Relaxed point defects in Ba2HfSe4 (P42/ncm)

Each is one defect in a periodic cell, named by the atoms that it adds and removes. Nearby atoms may have rearranged, and its site needn't be the most stable one. Unless it was free, the lattice is the bulk crystal's, which may come from another functional.

Se in place of one Hf atom (Ba16Hf7Se33, charge -4), relaxed in r2SCAN:
56
Lattice="7.3516 7.3516 0 -7.3516 7.3516 0 0 0 16.2632" pbc="T T T"
Hf 3.691 10.98 0.028
Se -1.777 12.866 0.005
Se -5.371 5.558 0.161
Se -1.664 5.361 0.371
Ba -3.327 7.597 2.018
Ba 3.593 7.343 2.124
Ba 0.01 11.144 2.147
Ba 0.216 3.103 2.197
Se 0.114 7.75 2.505
Se -3.55 10.995 2.559
Se 6.901 7.261 2.743
Se 3.399 10.623 2.697
Se -5.765 7.694 3.971
Se -0.17 4.068 5.413
Se 3.482 6.901 5.495
Se -3.126 7.362 5.482
Se -0.399 11.056 5.487
Ba -3.615 3.988 5.707
Ba 0.098 7.427 5.673
Ba -3.756 10.888 5.652
Ba 6.715 7.007 5.901
Se 1.731 1.829 7.739
Se 5.342 9.2 7.849
Se 1.827 9.295 7.768
Se 1.714 12.942 7.872
Hf -0.12 3.66 8.014
Hf -3.719 7.365 8.045
Hf -0.084 11.028 8.132
Hf 3.501 7.331 8.161
Se -1.901 9.218 8.306
Se -1.958 5.491 8.396
Se 1.617 5.576 8.351
Se 5.309 5.444 8.493
Ba 0.021 0.066 10.249
Ba 3.312 3.483 10.369
Ba 3.61 11.004 10.441
Ba -0.03 7.528 10.482
Se -0.065 3.35 10.668
Se -3.951 7.458 10.694
Se 0.29 10.938 10.748
Se 3.422 7.695 10.757
Se -7.338 7.342 13.263
Se 3.68 3.932 13.408
Se -0.309 6.836 13.501
Se -3.52 3.907 13.558
Ba -0.057 3.442 14.03
Ba -3.886 7.229 13.99
Ba 4.099 7.318 13.996
Ba 0.133 11.524 14.026
Se 1.847 9.157 15.747
Se -1.743 9.208 15.831
Hf 0.024 7.291 16.065
Se -5.389 9.167 16.122
Hf -3.606 11.052 16.067
Se 1.878 5.516 16.243
Se 5.52 9.16 16.239

Se in place of one Hf atom (Ba16Hf7Se33, charge -1, atomic moments summing to 0.6 μB), loosely relaxed in r2SCAN:
56
Lattice="7.3516 7.3516 0 -7.3516 7.3516 0 0 0 16.2632" pbc="T T T"
Se -1.653 1.922 0.064
Hf 3.52 11.023 0.139
Se -1.808 12.851 0.108
Se -1.934 5.499 0.236
Se 1.796 12.831 0.196
Se 6.636 7.578 1.543
Ba 0.155 3.925 2.22
Ba 3.349 7.298 2.227
Ba -3.593 7.58 2.165
Ba 0.013 10.782 2.173
Se 3.718 3.756 2.555
Se 0.008 7.438 2.58
Se 3.43 10.599 2.717
Se 0.793 0.972 3.275
Se -0.193 4.062 5.455
Se 3.796 7.059 5.458
Se -3.439 7.186 5.45
Se -0.202 11.121 5.451
Ba -3.592 3.797 5.817
Ba -0.084 7.337 5.804
Ba -3.599 11.071 5.786
Ba -0.215 14.43 5.987
Se 1.794 1.808 7.742
Se 1.852 9.17 7.82
Hf -0.021 3.681 8.035
Se 5.482 9.179 8.003
Hf -3.692 7.33 8.096
Hf 3.656 7.316 8.133
Se -1.855 9.168 8.149
Se 1.839 12.817 8.111
Se 1.829 5.488 8.186
Hf 0.007 10.973 8.167
Se -1.872 5.498 8.429
Se -1.867 12.797 8.451
Ba 0.087 0.103 10.34
Ba 0.084 7.408 10.403
Ba -3.839 10.863 10.376
Ba 3.669 10.899 10.477
Se 0.125 3.451 10.717
Se -3.906 7.517 10.761
Se 3.52 7.558 10.771
Se 0.264 10.785 10.792
Se -0.021 14.56 13.436
Se 3.859 3.95 13.475
Se -0.403 6.96 13.487
Se -3.378 3.593 13.719
Ba 0.067 3.533 13.934
Ba -3.864 7.137 14.034
Ba 4.044 7.364 13.985
Ba -0.026 11.3 14.005
Se 1.82 9.085 15.911
Hf -0.11 7.282 16.011
Hf 3.621 3.661 16.079
Se 1.812 5.538 16.101
Se -5.431 9.187 16.096
Se -1.795 9.228 16.057

Se in place of one Hf atom (Ba16Hf7Se33, charge -3, atomic moments summing to 0.7 μB), loosely relaxed in r2SCAN:
56
Lattice="7.3516 7.3516 0 -7.3516 7.3516 0 0 0 16.2632" pbc="T T T"
Se 1.86 5.48 0.002
Se 5.547 5.551 0.023
Se 5.529 9.136 0.009
Hf 3.694 11 0.023
Se -5.369 5.578 0.166
Se -1.67 5.356 0.342
Ba -3.286 7.575 2.054
Ba 0.22 3.195 2.204
Ba 3.533 7.356 2.157
Ba 0.006 11.114 2.153
Se 0.118 7.727 2.504
Se -3.551 10.978 2.562
Se 6.9 7.306 2.662
Se 3.391 10.649 2.676
Se -5.794 7.711 3.916
Se -0.184 4.046 5.406
Se 3.481 6.932 5.483
Se -3.162 7.357 5.464
Se -0.375 11.073 5.472
Ba -3.633 3.969 5.719
Ba 0.069 7.403 5.698
Ba -3.732 10.921 5.697
Ba 6.715 7.036 5.89
Se 1.724 1.824 7.736
Se 1.81 9.282 7.787
Se 5.336 9.203 7.87
Se 1.712 12.94 7.88
Hf -0.123 3.661 8.012
Hf -3.73 7.367 8.046
Hf -0.083 11.032 8.13
Hf 3.501 7.332 8.158
Se 1.63 5.561 8.325
Se -1.907 9.22 8.281
Se -1.955 5.498 8.375
Se 5.312 5.448 8.467
Ba 0.017 0.065 10.26
Ba 3.323 3.491 10.369
Ba 3.612 10.995 10.422
Ba -0.029 7.52 10.46
Se -0.061 3.358 10.672
Se -3.943 7.459 10.696
Se 3.424 7.675 10.758
Se 0.274 10.946 10.751
Se -7.331 7.336 13.295
Se 3.673 3.904 13.44
Se -0.301 6.846 13.507
Se -3.488 3.878 13.579
Ba -0.021 3.428 14.004
Ba -3.835 7.229 13.974
Ba 4.08 7.309 13.968
Ba 0.118 11.516 14.009
Se 1.866 9.15 15.748
Se -1.715 9.234 15.866
Hf 0.043 7.292 16.054
Hf -3.608 11.032 16.095
Se -5.375 9.126 16.154

Se in place of one Hf atom (Ba16Hf7Se33, charge +1, atomic moments summing to 0.6 μB), loosely relaxed in r2SCAN:
56
Lattice="7.3516 7.3516 0 -7.3516 7.3516 0 0 0 16.2632" pbc="T T T"
Se -1.841 9.209 0.014
Hf 3.634 11.048 0.033
Se 7.267 7.351 0.053
Se -1.88 5.536 0.208
Se 1.805 12.861 0.185
Se -1.807 12.875 0.447
Ba 0.046 3.703 2.261
Ba 3.565 7.412 2.305
Ba -3.767 7.522 2.282
Ba 0.089 10.825 2.318
Se 0.105 0.346 2.647
Se 3.525 3.604 2.63
Se 0.127 7.433 2.665
Se 3.641 10.79 2.658
Se -0.122 3.811 5.48
Se -3.541 7.205 5.469
Se 3.797 7.161 5.487
Se -0.147 11.201 5.476
Ba 3.73 3.747 5.843
Ba 7.248 7.253 5.848
Ba -3.595 3.769 5.854
Ba -0.084 7.236 5.852
Se -5.528 9.166 7.898
Se 1.826 9.183 7.892
Hf -0.003 3.656 8.144
Hf -3.684 7.338 8.139
Hf 3.661 7.346 8.134
Se -1.844 9.187 8.107
Se 5.495 9.183 8.097
Hf -0.011 11.027 8.131
Se 1.826 5.497 8.193
Se 1.842 12.851 8.152
Se -1.838 5.506 8.375
Se 5.507 5.512 8.375
Ba -7.274 7.409 10.431
Ba 0.062 7.468 10.418
Ba -3.749 10.918 10.424
Ba 3.6 10.937 10.428
Se 0.125 3.467 10.796
Se -3.829 7.503 10.795
Se 3.533 7.505 10.793
Se 0.14 10.899 10.796
Se -3.585 3.815 13.639
Se -0.179 7.258 13.595
Se -3.469 11.207 13.611
Se -0.124 14.41 13.637
Ba -0.064 3.855 13.958
Ba 3.757 7.24 13.973
Ba -3.642 7.251 13.988
Ba -0.057 11.048 14.012
Se 1.822 1.851 15.943
Se -1.795 1.846 16.024
Se 1.846 9.167 16.071
Hf 3.631 3.662 16.232
Se 1.834 5.535 16.23
Hf -0.023 7.356 16.246

Ba in place of one Se atom (Ba17Hf8Se31, charge +2), relaxed in r2SCAN:
56
Lattice="7.3516 7.3516 0 -7.3516 7.3516 0 0 0 16.2632" pbc="T T T"
Se -1.752 5.441 0.016
Se -1.844 1.871 0.055
Se 1.881 5.608 0.117
Hf 3.85 3.958 0.175
Hf 7.005 7.198 0.182
Se -1.779 12.788 1.089
Ba 3.399 7.668 2.32
Ba -0.128 3.827 2.397
Ba -3.406 7.086 2.444
Ba 0.274 10.73 2.381
Se -6.777 7.858 2.481
Se -4.206 10.397 2.461
Se -0.008 7.45 2.656
Se 3.589 11.021 2.654
Se 3.833 7.129 5.395
Se -0.155 11.186 5.445
Se -0.222 3.893 5.488
Se -3.525 7.194 5.52
Ba -3.625 11.05 5.765
Ba -0.035 14.629 5.763
Ba -3.605 3.804 5.898
Ba -0.119 7.259 5.902
Se 1.816 1.845 7.83
Se 1.838 9.183 7.864
Hf 3.683 7.32 8.047
Se 5.513 9.16 8.042
Hf -0.016 3.67 8.122
Se 1.838 5.493 8.109
Se -1.853 9.203 8.121
Hf -0.021 11.04 8.118
Hf -3.698 7.363 8.16
Se 1.816 12.872 8.158
Se -1.846 12.853 8.313
Se -1.857 5.522 8.455
Ba 0.165 7.484 10.327
Ba 3.575 10.836 10.33
Ba 0.007 0.073 10.444
Ba 3.569 3.632 10.445
Se 3.578 7.438 10.743
Se 0.121 3.471 10.761
Se -3.937 7.614 10.773
Se 0.121 10.896 10.799
Se -3.568 3.626 13.54
Se 0.077 7.227 13.54
Ba -3.151 6.86 13.643
Se 3.482 3.78 13.781
Ba -0.099 3.919 13.811
Se 7.123 7.279 13.794
Ba 3.583 7.431 13.904
Ba 0.053 11.143 13.949
Ba -5.267 8.902 15.898
Se -5.341 5.769 16.13
Se -1.935 9.199 16.081
Se 1.772 9.284 16.114
Hf -3.697 3.712 16.216
Hf -0.037 7.39 16.22

Ba in place of one Se atom (Ba17Hf8Se31, charge +4), loosely relaxed in r2SCAN:
56
Lattice="7.3516 7.3516 0 -7.3516 7.3516 0 0 0 16.2632" pbc="T T T"
Se 2.03 5.597 0.032
Hf -3.573 11.057 0.007
Hf 3.622 11.058 0.001
Se -1.706 5.371 0.07
Se -5.38 5.772 0.062
Se 5.505 9.128 0.318
Se -1.517 12.85 0.619
Ba -3.11 7.445 2.172
Ba 0.24 3.838 2.293
Ba 3.448 7.471 2.328
Ba -0.23 10.281 2.358
Se 0.083 7.192 2.65
Se -3.674 10.731 2.634
Se 3.289 11.029 2.664
Ba 1.198 13.358 3.255
Se -4.031 7.171 5.298
Se -0.112 3.625 5.447
Se -0.201 11.55 5.36
Se 3.823 7.376 5.472
Ba 3.693 3.918 5.822
Ba -3.555 3.682 5.865
Ba 0.023 7.169 5.862
Ba 7.083 7.545 6.266
Se -1.877 9.221 7.758
Se 1.745 9.282 7.797
Se 1.865 1.953 8.005
Se -1.886 5.571 8.121
Se 1.812 5.566 8.094
Hf -3.74 7.4 8.062
Hf -0.089 11.1 8.15
Hf -0.021 3.744 8.184
Hf 3.576 7.459 8.205
Se 1.777 12.913 8.203
Se -1.922 1.954 8.305
Se 5.44 5.609 8.398
Ba 0.119 0.197 10.326
Ba -0.06 7.455 10.295
Ba 3.64 3.651 10.423
Ba 3.504 11.049 10.414
Se -3.703 7.525 10.716
Se -0.054 10.835 10.74
Se 0.125 3.673 10.792
Se 3.327 7.615 10.774
Se 6.999 7.26 13.449
Se -0.008 7.09 13.5
Se -3.659 3.72 13.668
Se 3.884 3.92 13.69
Ba 0.008 3.723 13.943
Ba -3.506 7.237 13.888
Ba 3.561 7.42 13.893
Ba -0.025 11.107 13.939
Hf -0.052 0.073 15.858
Hf 0.062 7.254 16.027
Se -1.808 9.107 16.02
Se 1.748 9.235 16.134
Se 1.782 1.875 16.242

Ba in place of one Hf atom (Ba17Hf7Se32, charge -2), relaxed in r2SCAN:
56
Lattice="7.3516 7.3516 0 -7.3516 7.3516 0 0 0 16.2632" pbc="T T T"
Hf -3.75 3.758 0.042
Se -5.317 5.718 0.088
Se 2.155 5.759 0.063
Se -1.689 12.586 0.112
Se -1.572 5.168 0.283
Ba -0.094 0.305 0.69
Ba 3.341 7.663 2.278
Ba -0.136 10.715 2.267
Ba 0.573 3.949 2.404
Ba -3.508 7.196 2.424
Se -3.543 10.808 2.644
Se 0.104 7.411 2.687
Se 3.386 10.893 2.708
Se -6.424 8.256 3.438
Se -0.19 4.073 5.534
Se 3.805 7.076 5.451
Se -0.24 11.138 5.482
Se -3.265 7.067 5.562
Ba -3.525 3.779 5.845
Ba -3.613 11.023 5.791
Ba -0.006 7.31 5.864
Ba -0.193 14.456 5.968
Se -5.52 9.146 7.735
Se 1.874 9.2 7.807
Se 5.514 9.165 8.027
Hf -0.001 3.673 8.099
Hf -3.662 7.302 8.114
Hf 3.657 7.326 8.115
Hf -0.017 10.982 8.132
Se 1.831 12.821 8.09
Se 1.843 5.501 8.205
Se -1.823 9.14 8.153
Se -1.886 12.801 8.449
Se -1.857 5.453 8.586
Ba 0.091 0.108 10.318
Ba 0.097 7.427 10.441
Ba -3.771 10.825 10.399
Ba 3.512 10.93 10.433
Se 0.243 3.424 10.726
Se -3.891 7.518 10.728
Se 3.486 7.609 10.733
Se 0.201 10.786 10.743
Se 7.198 7.341 13.367
Se -3.793 4.118 13.543
Se -0.101 6.911 13.546
Se -3.212 10.983 13.496
Ba -0.598 3.498 13.808
Ba 3.874 6.856 13.801
Ba -4.039 7.493 13.911
Ba 0.131 11.483 13.902
Se 1.6 2.417 15.783
Se 4.825 8.958 15.89
Se 1.42 9.441 16.036
Hf 0.054 7.242 16.066
Se -2.117 8.745 16.247
Hf -3.546 10.891 16.209

Ba in place of one Hf atom (Ba17Hf7Se32, charge -1, atomic moments summing to 0.6 μB), loosely relaxed in r2SCAN:
56
Lattice="7.3516 7.3516 0 -7.3516 7.3516 0 0 0 16.2632" pbc="T T T"
Se 2.024 5.672 0.038
Se -1.689 5.26 0.085
Se -5.441 5.581 0.185
Se -1.882 12.575 0.603
Ba -0.045 0.164 1.295
Ba 3.271 7.602 2.23
Ba 0.316 4.035 2.323
Ba -3.311 7.151 2.328
Ba 0.036 10.575 2.261
Se 0.041 7.386 2.629
Se -3.641 10.713 2.555
Se 3.487 10.866 2.671
Se -5.861 8.702 3.663
Se 3.87 7.099 5.376
Se -0.205 11.187 5.422
Se -0.225 4.084 5.517
Se -3.245 7.031 5.558
Ba -3.675 10.972 5.739
Ba -3.551 3.767 5.82
Ba -0.016 7.313 5.854
Ba -0.087 14.537 5.94
Se -5.509 9.155 7.769
Se 1.865 9.205 7.803
Se -1.829 1.829 7.992
Hf 0.001 3.685 8.097
Se 1.862 5.507 8.137
Hf -3.643 7.308 8.121
Hf 3.683 7.338 8.055
Se -1.83 9.177 8.102
Hf -0.016 11.014 8.109
Se 1.843 12.837 8.098
Se -1.866 12.827 8.357
Se -1.839 5.475 8.634
Ba 0.042 0.076 10.351
Ba 0.135 7.479 10.358
Ba -3.77 10.887 10.364
Ba 3.516 10.915 10.399
Se 0.236 3.401 10.722
Se 3.548 7.586 10.69
Se -3.884 7.561 10.761
Se 0.162 10.84 10.756
Se 0.064 6.856 13.433
Se 7.119 7.267 13.434
Se -3.786 3.918 13.544
Se -3.394 11.291 13.509
Ba -0.429 3.415 13.849
Ba 3.692 7.247 13.87
Ba -4.212 7.31 13.939
Ba -0.078 11.459 14.007
Hf -0.031 7.22 15.908
Se 1.551 9.297 15.935
Se 1.592 2.137 15.961
Se -2.053 8.886 15.982
Hf -3.698 10.929 16.046
Se 5.123 9.003 16.14
Hf 3.58 11.012 16.203

Hf in place of one Se atom (Ba16Hf9Se31, charge +2), relaxed in r2SCAN:
56
Lattice="7.3516 7.3516 0 -7.3516 7.3516 0 0 0 16.2632" pbc="T T T"
Se -1.581 2.092 0.065
Hf -3.61 3.755 0.076
Hf 3.693 3.776 0.117
Hf -7.304 7.382 0.094
Hf 0.107 7.427 0.088
Se 2.035 9.106 0.117
Se 5.399 5.687 0.236
Se 1.623 12.656 0.171
Ba -0.235 10.814 2.297
Ba 0.067 3.799 2.402
Ba -3.791 7.29 2.401
Ba 3.941 7.674 2.413
Se -0.235 7.395 2.624
Se -3.736 10.735 2.634
Se 0.154 0.315 2.673
Se -3.402 3.804 2.671
Se -0.101 3.968 5.512
Se 3.811 7.182 5.485
Se -3.45 7.269 5.518
Se -0.101 11.13 5.452
Ba -3.528 3.846 5.89
Ba -0.058 7.339 5.897
Ba -3.574 11.103 5.884
Ba -0.039 14.596 5.862
Se 1.847 1.87 7.87
Se 1.89 9.211 7.929
Se -1.798 1.844 8.073
Hf 0.032 3.723 8.132
Se -5.474 5.546 8.095
Hf 3.701 7.346 8.131
Hf -3.648 7.394 8.134
Hf 0.059 11.058 8.129
Se 1.862 5.548 8.209
Se -1.781 9.224 8.215
Se -1.815 12.86 8.312
Se -1.818 5.545 8.471
Ba 0.004 0.092 10.347
Ba 0.132 7.535 10.434
Ba 3.664 10.835 10.354
Ba -3.705 10.971 10.425
Se -3.89 7.61 10.75
Se 0.198 3.538 10.793
Se 3.604 7.448 10.828
Se 0.283 11.046 10.802
Ba -4.508 6.46 13.488
Se 7.083 7.268 13.628
Se 3.735 10.795 13.64
Se -0.311 7.913 13.701
Se -3.143 10.791 13.71
Ba 0.022 3.363 13.876
Ba 3.78 7.432 14.012
Ba 0.076 11.143 13.972
Hf -2.475 8.59 15.037
Se -5.066 8.828 15.87
Se 1.582 5.299 16.022
Se -2.266 6.077 15.979

Hf in place of one Se atom (Ba16Hf9Se31, charge +4), loosely relaxed in r2SCAN:
56
Lattice="7.3516 7.3516 0 -7.3516 7.3516 0 0 0 16.2632" pbc="T T T"
Hf -3.656 3.683 0.063
Se -2.036 5.706 0.137
Hf 0.03 7.29 0.082
Se 2.065 8.95 0.091
Hf -0.086 14.608 0.112
Hf -3.618 10.966 0.156
Se 1.698 12.743 0.247
Se -1.714 9.294 0.251
Ba -0.105 3.758 2.408
Ba -3.824 7.469 2.401
Ba 3.718 7.273 2.476
Ba 0.36 10.664 2.504
Se -0.054 0.354 2.579
Se 3.292 3.68 2.615
Se 3.855 10.71 2.633
Se 0.283 7.152 2.652
Se -3.379 7.035 5.461
Se -0.262 11.302 5.451
Se 0.049 3.622 5.584
Se 3.786 7.234 5.554
Ba -3.401 3.641 5.921
Ba 3.685 3.783 5.937
Ba 0.03 7.067 5.938
Ba 7.245 7.341 5.923
Se 1.824 9.198 7.878
Se -5.397 9.076 8.005
Se -1.801 9.151 8.035
Hf -0.022 11.056 8.039
Hf -3.569 7.237 8.091
Se 1.871 12.83 8.058
Hf 3.687 7.34 8.203
Se -1.792 1.792 8.278
Hf 0.094 3.572 8.27
Se 1.877 5.467 8.296
Se -1.728 5.405 8.441
Se 5.511 5.516 8.404
Ba 0.08 7.64 10.319
Ba 3.375 10.938 10.329
Ba -7.098 7.296 10.419
Ba -3.615 10.784 10.376
Se -3.531 7.208 10.837
Se 3.482 7.558 10.819
Se 0.022 11.001 10.811
Se 0.422 3.257 10.931
Ba -1.062 4.69 13.171
Se -0.035 7.656 13.655
Se -3.817 10.509 13.696
Se 3.345 11.025 13.67
Ba 3.398 7.541 13.843
Se -6.661 7.59 13.792
Ba -3.489 7.303 13.978
Ba 0.051 10.943 13.989
Hf 1.232 2.607 14.658
Se -1.216 2.307 15.777
Se 1.425 5.008 15.766
Se 5.227 5.766 16.019

Hf in place of one Se atom (Ba16Hf9Se31, charge +6), loosely relaxed in r2SCAN:
56
Lattice="7.3516 7.3516 0 -7.3516 7.3516 0 0 0 16.2632" pbc="T T T"
Hf 0.012 0.046 -0.001
Se -1.92 5.56 0.002
Se -5.426 9.113 0.151
Se -1.727 12.83 0.576
Ba 3.237 7.609 2.029
Ba 0.344 10.503 2.15
Ba 0.076 3.867 2.297
Ba -3.447 7.389 2.363
Se 3.525 11.123 2.413
Se 0.054 7.296 2.573
Se 0.53 14.164 2.569
Se 3.764 3.807 2.737
Hf -1.654 12.837 3.455
Se 4.452 7.063 4.915
Se -0.438 11.449 5.16
Se 0.062 3.697 5.441
Se -3.56 7.362 5.459
Ba -3.4 3.862 5.747
Ba -0.136 7.167 5.823
Ba -7.021 7.568 5.861
Ba 3.576 3.58 5.957
Se 1.916 9.22 7.481
Se -1.792 1.843 7.992
Se -5.447 5.506 7.974
Se 1.909 5.583 8.027
Se -1.736 9.209 7.989
Hf -3.596 7.361 8.131
Hf 0.056 3.683 8.161
Se -1.783 5.504 8.189
Se 5.541 5.565 8.219
Se -5.443 9.201 8.168
Hf 0.048 11.064 8.165
Hf 3.709 7.437 8.327
Ba 0.03 7.399 10.268
Ba -3.664 10.967 10.337
Ba -3.64 3.753 10.352
Ba -7.163 7.368 10.396
Se -3.642 7.415 10.743
Se 0.233 10.887 10.663
Se 0.101 3.604 10.77
Se 3.521 7.666 10.792
Se -0.027 7.25 13.478
Se -3.815 4.023 13.611
Se -3.487 11.187 13.632
Ba -0.047 10.865 13.769
Ba 0.014 3.856 13.871
Ba 3.587 7.209 13.881
Ba -3.562 7.401 13.87
Se 0.358 14.159 13.856
Se 1.825 9.243 15.894
Hf -3.512 3.555 16.086
Hf -0.047 7.318 16.055
Se 5.572 9.114 16.074
Se 1.84 5.489 16.186
Se -1.804 9.197 16.227
Hf -3.623 11.033 16.198

Hf in place of one Se atom (Ba16Hf9Se31, charge +3, atomic moments summing to 0.7 μB), loosely relaxed in r2SCAN:
56
Lattice="7.3516 7.3516 0 -7.3516 7.3516 0 0 0 16.2632" pbc="T T T"
Hf -3.622 3.634 0.079
Hf 0.03 7.283 0.091
Se 2.082 8.934 0.08
Hf -3.574 10.999 0.134
Hf 0.024 14.619 0.124
Se -2.051 5.721 0.16
Se -1.643 9.321 0.246
Se 1.739 12.703 0.243
Ba -3.862 7.559 2.329
Ba -0.097 3.767 2.414
Ba 3.747 7.258 2.435
Ba 0.372 10.681 2.49
Se -0.01 0.331 2.619
Se 3.349 3.689 2.628
Se 0.312 7.178 2.663
Se 3.849 10.684 2.654
Se -3.383 7.045 5.419
Se 3.786 7.236 5.533
Se -0.278 11.318 5.453
Se 0.02 3.656 5.556
Ba -3.42 3.647 5.902
Ba 3.685 3.808 5.923
Ba 0.027 7.091 5.909
Ba 7.229 7.343 5.915
Se 1.813 9.208 7.872
Hf -3.59 7.257 8.043
Se -5.412 9.099 7.951
Se -1.811 9.161 8.023
Hf -0.034 11.064 8.047
Se 1.862 12.837 8.048
Hf 0.075 3.591 8.233
Hf 3.675 7.351 8.195
Se 5.545 9.152 8.247
Se 1.867 5.483 8.273
Se -1.75 5.43 8.395
Se 5.495 5.52 8.433
Ba 0.059 7.616 10.33
Ba 3.41 10.959 10.333
Ba -7.101 7.333 10.408
Ba -3.657 10.766 10.397
Se 0.361 3.309 10.842
Se -3.585 7.258 10.791
Se 3.456 7.584 10.806
Se 0.035 10.99 10.811
Ba -0.897 4.56 13.336
Se -6.768 7.559 13.734
Se -0.062 7.612 13.651
Se -3.865 10.454 13.738
Se 3.397 11.066 13.654
Ba -3.553 7.223 13.941
Ba 3.434 7.529 13.858
Ba 0.047 10.972 14.005
Hf 1.247 2.45 14.923
Se -1.3 2.269 15.854
Se 1.44 5.004 15.861
Se 5.262 5.775 15.996

Hf in place of one Se atom (Ba16Hf9Se31, charge +5, atomic moments summing to 0.6 μB), loosely relaxed in r2SCAN:
56
Lattice="7.3516 7.3516 0 -7.3516 7.3516 0 0 0 16.2632" pbc="T T T"
Se -5.416 9.102 0.147
Se -1.723 12.819 0.562
Ba 3.295 7.665 1.984
Ba 0.342 10.506 2.106
Ba 0.038 3.842 2.24
Ba -3.442 7.416 2.322
Se 3.536 11.127 2.418
Se 0.088 7.328 2.573
Se 0.463 14.207 2.612
Se -3.512 11.016 2.739
Hf -1.674 12.807 3.447
Se 4.408 6.975 4.921
Se -0.396 11.481 5.161
Se 0.06 3.71 5.427
Se -3.566 7.351 5.456
Ba -3.428 3.895 5.737
Ba -0.13 7.167 5.794
Ba 3.574 3.595 5.948
Ba -7.05 7.559 5.872
Se 1.907 9.213 7.467
Se -1.816 1.845 7.954
Se -5.457 5.51 8.002
Se -1.747 9.212 7.977
Se 1.896 5.582 8.057
Hf -3.608 7.366 8.122
Hf 0.034 3.68 8.158
Se -1.784 5.519 8.189
Se 5.533 5.561 8.248
Se -5.454 9.209 8.157
Hf 0.046 11.062 8.166
Hf 3.705 7.436 8.34
Ba 0.018 7.408 10.302
Ba -3.633 3.761 10.362
Ba -7.17 7.375 10.423
Ba -3.668 10.953 10.37
Se -3.631 7.43 10.743
Se 0.23 10.868 10.667
Se 0.065 3.573 10.771
Se 3.53 7.69 10.8
Se 0.029 7.216 13.479
Se -3.841 4.042 13.587
Se -3.516 11.175 13.616
Ba -0.058 10.884 13.807
Se 0.319 14.183 13.824
Ba 0.072 3.838 13.929
Ba 3.596 7.191 13.932
Ba -3.559 7.411 13.898
Se 1.842 9.261 15.896
Se -1.77 1.794 16.069
Hf -3.496 3.596 16.066
Hf -0.006 7.314 16.066
Se -1.893 5.568 16.238
Se -1.782 9.193 16.181
Hf -3.629 11.013 16.191
Hf -0.015 0.047 16.259
Se 1.871 5.481 16.256

Hf in place of one Ba atom (Ba15Hf9Se32, charge +2), loosely relaxed in r2SCAN:
56
Lattice="7.3516 7.3516 0 -7.3516 7.3516 0 0 0 16.2632" pbc="T T T"
Hf -3.656 3.742 -0.002
Hf 3.684 3.686 0.043
Hf 0.05 7.402 0.059
Se -1.76 5.532 0.203
Se 1.869 5.547 0.173
Se -5.535 5.613 0.173
Se 5.56 5.571 0.317
Ba 0.038 3.534 2.332
Ba -3.569 7.427 2.282
Ba 3.71 7.546 2.335
Ba 0.056 11.038 2.36
Se -3.733 10.773 2.64
Se 3.598 10.946 2.644
Se 0.119 7.673 2.684
Se -0.353 0.403 3.619
Se -3.371 7.167 5.426
Se 0.022 4.024 5.466
Se 3.804 6.837 5.507
Se -0.189 11.869 5.575
Ba 3.49 3.491 5.773
Ba -3.556 3.922 5.782
Ba -0.133 7.165 5.823
Hf 6.345 7.022 5.91
Se -5.949 8.632 7.439
Se 5.416 9.116 7.609
Se 1.709 9.066 7.691
Hf 0.062 3.546 8.046
Hf -3.657 7.307 8.019
Se -1.93 9.322 7.956
Hf 0.036 11.065 8.171
Se 2.039 5.232 8.309
Se -5.224 5.25 8.348
Hf 3.58 7.323 8.265
Se -1.713 5.504 8.364
Se 5.695 5.73 8.413
Ba -6.995 7.38 10.313
Ba -0.011 7.504 10.386
Ba -3.454 3.551 10.467
Ba -3.462 10.966 10.507
Se 0.054 3.267 10.687
Se -3.678 7.683 10.693
Se 3.46 7.649 10.787
Se 0.059 10.847 10.777
Se -0.225 14.411 13.422
Se -3.582 3.947 13.637
Se 0.008 7.228 13.595
Se 3.726 3.877 13.667
Ba 0.032 3.855 13.954
Ba -3.468 7.332 13.954
Ba 3.603 7.26 14.015
Ba 0.017 11.016 13.977
Hf 7.313 7.331 15.849
Se -5.546 9.154 16.13
Se 1.891 9.233 16.08
Se -1.784 1.852 16.223
Se -1.793 9.23 16.167

Hf in place of one Ba atom (Ba15Hf9Se32, charge +3, atomic moments summing to 0.6 μB), loosely relaxed in r2SCAN:
56
Lattice="7.3516 7.3516 0 -7.3516 7.3516 0 0 0 16.2632" pbc="T T T"
Hf 3.684 3.689 0.043
Hf 0.054 7.396 0.045
Se -1.763 5.534 0.176
Se 1.873 5.549 0.167
Se -5.533 5.615 0.164
Se 5.564 5.572 0.319
Ba 0.019 3.562 2.306
Ba -3.564 7.415 2.278
Ba 3.717 7.558 2.323
Ba 0.066 11.035 2.346
Se -3.715 10.767 2.639
Se 3.614 10.971 2.641
Se 0.091 7.659 2.679
Se -0.35 0.452 3.649
Se 0.006 3.995 5.48
Se 3.812 6.827 5.506
Se -3.365 7.179 5.451
Se -0.163 11.887 5.575
Ba -3.592 3.909 5.778
Ba -0.088 7.174 5.803
Ba -3.826 10.845 5.765
Hf 6.354 7.03 5.925
Se -5.96 8.615 7.43
Se 5.409 9.119 7.62
Se 1.718 9.077 7.701
Hf -3.664 7.31 8.046
Se -1.924 9.313 7.957
Hf 0.069 3.518 8.066
Hf 0.032 11.066 8.173
Se 2.021 5.232 8.273
Se -1.713 5.491 8.302
Hf 3.58 7.322 8.257
Se -5.232 5.261 8.36
Se 5.691 5.722 8.412
Ba -7.01 7.37 10.322
Ba -0.019 7.496 10.388
Ba -3.485 3.514 10.469
Ba -3.468 10.992 10.509
Se 0.054 3.292 10.685
Se -3.668 7.681 10.687
Se 3.454 7.598 10.782
Se 0.068 10.844 10.77
Se -0.216 14.43 13.423
Se -3.585 3.938 13.632
Se -0.004 7.255 13.601
Se 3.743 3.853 13.672
Ba 0.016 3.85 13.968
Ba -3.488 7.332 13.962
Ba 3.62 7.263 14.031
Ba 0.022 11.019 13.986
Hf 7.316 7.337 15.852
Se 1.8 1.81 16.141
Se 1.886 9.236 16.099
Se -1.785 1.854 16.23
Se -1.797 9.225 16.184
Hf -3.659 3.74 16.255
